Relaxed crystal structures

RbCoO2 (C222), relaxed in r2SCAN+U:
{"group": "C222", "cell": {"a": 8.943, "b": 7.335, "c": 10.857}, "sites": [["Co", "4i", 0, 0, 0.1247], ["Co", "4k", 0.25, 0.25, 0.2974], ["Co", "2c", 0.5, 0, 0.5], ["Rb", "4j", 0, 0.5, 0.1501], ["Rb", "4k", 0.25, 0.25, 0.652], ["Rb", "2d", 0, 0, 0.5], ["O", "4g", 0, 0.1808, 0], ["O", "8l", 0.1625, 0.054, 0.2228], ["O", "8l", 0.0981, 0.3435, 0.3964]]}
